Relaxed surfaces of Cs2SeO4 (Pnma)

Miller indices refer to the conventional cell with roughly a = 8.4 Å, b = 6.4 Å, c = 11.3 Å. A slab's termination, or an adsorbate's site, needn't be the most stable one. Unless it was free, the lattice is the bulk crystal's, which may come from another functional.

A (001) slab (8 Cs, 16 O and 4 Se atoms), relaxed in r2SCAN:
28
Lattice="6.4365 0 0 0 8.4121 0 0 0 26.612" pbc="T T F"
Cs 4.827 8.086 8.297
O 0.254 5.877 8.905
O 2.964 5.877 8.905
Cs 1.609 2.928 9.51
O 1.609 8.159 9.457
Se 1.609 6.51 9.597
O 4.827 2.3 9.728
O 1.609 6.055 11.194
Se 4.827 1.919 11.334
O 4.827 0.283 11.541
Cs 4.827 5.613 11.54
O 3.481 2.57 12.042
O 6.174 2.57 12.042
Cs 1.609 0.153 12.808
Cs 1.609 4.36 13.804
O 3.481 6.777 14.57
O 6.174 6.777 14.57
Cs 4.827 1.407 15.072
O 4.827 4.489 15.071
Se 4.827 6.125 15.278
O 1.609 1.849 15.417
O 4.827 6.506 16.884
Se 1.609 2.304 17.015
Cs 1.609 7.134 17.102
O 1.609 3.953 17.155
O 0.254 1.671 17.707
O 2.964 1.671 17.707
Cs 4.827 3.88 18.315

A (100) slab (16 Cs, 32 O and 8 Se atoms), relaxed in r2SCAN:
56
Lattice="6.4365 0 0 0 11.2965 0 0 0 33.3986" pbc="T T F"
Cs 4.827 2.254 8.272
O 4.827 10.547 8.675
O 0.257 3.833 9.802
O 2.961 3.833 9.802
Cs 4.827 6.863 9.837
O 1.609 6.17 9.944
Se 4.827 10.485 10.313
Se 1.609 4.587 10.393
O 4.827 0.749 10.898
O 3.491 9.711 10.894
O 6.164 9.711 10.894
Cs 1.609 0.922 11.223
O 1.609 4.454 12.04
Cs 4.827 3.375 12.395
Cs 1.609 7.933 12.445
O 4.827 6.581 12.792
Cs 4.827 10.295 13.958
O 0.263 1.701 14.207
O 2.955 1.701 14.207
O 1.609 10.678 14.183
Se 4.827 6.574 14.441
Se 1.609 0.928 14.775
O 4.827 5.022 15.016
O 3.475 7.342 14.995
O 6.179 7.342 14.995
Cs 1.609 4.645 15.186
O 1.609 0.935 16.419
Cs 4.827 2.313 16.643
Cs 1.609 8.984 16.756
O 4.827 10.361 16.98
Cs 4.827 6.652 18.213
O 0.257 3.954 18.404
O 2.961 3.954 18.404
O 1.609 6.274 18.382
Se 4.827 10.368 18.624
Se 1.609 4.722 18.957
O 4.827 0.619 19.216
O 3.481 9.595 19.191
O 6.173 9.595 19.191
Cs 1.609 1.002 19.44
O 1.609 4.716 20.607
Cs 4.827 3.364 20.954
Cs 1.609 7.922 21.003
O 4.827 6.842 21.359
Cs 4.827 10.374 22.175
O 0.272 1.586 22.504
O 2.946 1.586 22.504
O 1.609 10.547 22.501
Se 4.827 6.709 23.005
Se 1.609 0.812 23.085
O 4.827 5.126 23.455
Cs 1.609 4.433 23.562
O 3.475 7.463 23.597
O 6.179 7.463 23.597
O 1.609 0.75 24.724
Cs 1.609 9.043 25.126

A (010) slab (16 Cs, 32 O and 8 Se atoms), relaxed in r2SCAN:
56
Lattice="8.4121 0 0 0 11.2965 0 0 0 28.7313" pbc="T T F"
O 2.756 1.544 8.381
O 6.962 4.104 8.381
Cs 5.76 1.382 9.395
Cs 1.554 4.266 9.395
O 0.43 0.821 9.611
O 4.636 4.827 9.611
Se 2.081 0.762 9.65
Se 6.287 4.886 9.65
O 6.783 6.468 9.702
Cs 4.15 7.93 9.683
Cs 8.356 9.014 9.683
O 2.577 10.476 9.702
O 2.593 1.512 11.045
O 6.799 4.136 11.045
O 1.671 7.244 11.286
O 5.877 9.7 11.286
O 5.967 0.703 12.67
O 1.761 4.945 12.67
Se 2.233 6.528 12.667
O 3.874 6.662 12.718
O 8.08 10.283 12.718
Se 6.439 10.417 12.667
Cs 0.148 2.294 12.779
Cs 4.354 3.354 12.779
Cs 6.965 6.684 12.845
Cs 2.759 10.261 12.845
O 1.579 7.28 13.985
O 5.785 9.664 13.985
O 2.627 1.632 14.746
O 6.833 4.016 14.746
Cs 5.653 1.036 15.886
Cs 1.447 4.612 15.886
O 0.332 1.014 16.013
O 4.538 4.635 16.013
Cs 4.058 7.943 15.952
Cs 8.264 9.002 15.952
Se 1.973 0.88 16.064
Se 6.179 4.768 16.064
O 6.651 6.352 16.061
O 2.445 10.593 16.061
O 2.535 1.596 17.445
O 6.741 4.052 17.445
O 1.613 7.161 17.686
O 5.819 9.784 17.686
O 5.835 0.82 19.029
Cs 0.056 2.282 19.049
Cs 4.262 3.366 19.049
O 1.629 4.828 19.029
Se 2.125 6.41 19.081
O 3.777 6.469 19.121
Se 6.331 10.535 19.081
O 7.983 10.476 19.121
Cs 6.858 7.03 19.336
Cs 2.652 9.914 19.336
O 1.45 7.192 20.35
O 5.657 9.753 20.35

A (210) slab (24 Cs, 48 O and 12 Se atoms), relaxed in r2SCAN:
84
Lattice="11.2965 0 0 0 15.3778 0 0 0 27.4272" pbc="T T F"
O 7.705 4.043 8.359
O 9.24 11.732 8.359
O 5.248 5.114 9.017
O 0.4 12.803 9.017
Cs 7.718 1.17 9.189
Cs 9.227 8.859 9.189
Se 6.805 4.859 9.467
Se 10.14 12.548 9.467
O 4.557 0.804 9.717
O 1.092 8.493 9.717
O 7.534 6.321 9.775
O 9.41 14.01 9.775
Cs 10.316 4.576 9.978
Cs 6.629 12.265 9.978
Cs 4.568 7.624 10.578
Cs 1.081 15.313 10.578
O 6.812 3.975 10.88
O 1.683 6.097 10.87
O 10.133 11.664 10.88
O 3.965 13.786 10.87
Cs 3.598 3.617 11.094
Se 0.935 7.561 11.058
Cs 2.051 11.306 11.094
Se 4.713 15.25 11.058
O 10.627 7.285 11.378
O 6.317 14.974 11.378
O 9.678 1.697 11.57
O 7.267 9.386 11.57
O 4.043 0.663 12.345
O 1.605 8.352 12.345
O 0.739 2.69 12.352
O 4.909 10.379 12.352
Se 10.467 2.436 12.821
Cs 7.947 6.429 12.778
Se 6.478 10.125 12.821
Cs 8.998 14.118 12.778
O 9.768 3.9 13.138
O 7.177 11.589 13.138
Cs 6.778 2.191 13.347
O 4.737 6.193 13.256
Cs 10.166 9.88 13.347
O 0.911 13.881 13.256
Cs 1.13 5.497 14.08
Cs 4.518 13.186 14.08
O 10.386 1.496 14.172
O 6.559 9.185 14.172
O 4.119 3.789 14.289
O 1.529 11.478 14.289
Cs 2.298 1.26 14.649
Se 4.819 5.253 14.606
Cs 3.35 8.949 14.649
Se 0.83 12.942 14.606
O 6.387 4.999 15.076
O 9.692 7.026 15.082
O 10.557 12.688 15.076
O 7.253 14.715 15.082
O 4.03 5.992 15.858
O 1.618 13.681 15.858
O 4.979 0.404 16.049
O 0.669 8.092 16.049
Cs 9.246 4.071 16.333
Cs 7.699 11.76 16.333
Se 6.584 0.128 16.37
Se 10.361 7.817 16.37
O 1.164 3.714 16.547
O 4.484 11.403 16.547
O 7.331 1.592 16.557
O 9.614 9.28 16.557
Cs 10.216 0.065 16.85
Cs 6.729 7.754 16.85
Cs 4.668 3.112 17.449
Cs 0.981 10.801 17.449
O 1.886 1.368 17.653
O 10.205 6.885 17.711
O 3.762 9.057 17.653
O 6.74 14.574 17.711
Se 1.157 2.83 17.96
Se 4.491 10.519 17.96
Cs 2.07 6.519 18.238
Cs 3.579 14.207 18.238
O 10.896 2.575 18.41
O 6.049 10.263 18.41
O 2.056 3.646 19.068
O 3.592 11.335 19.068
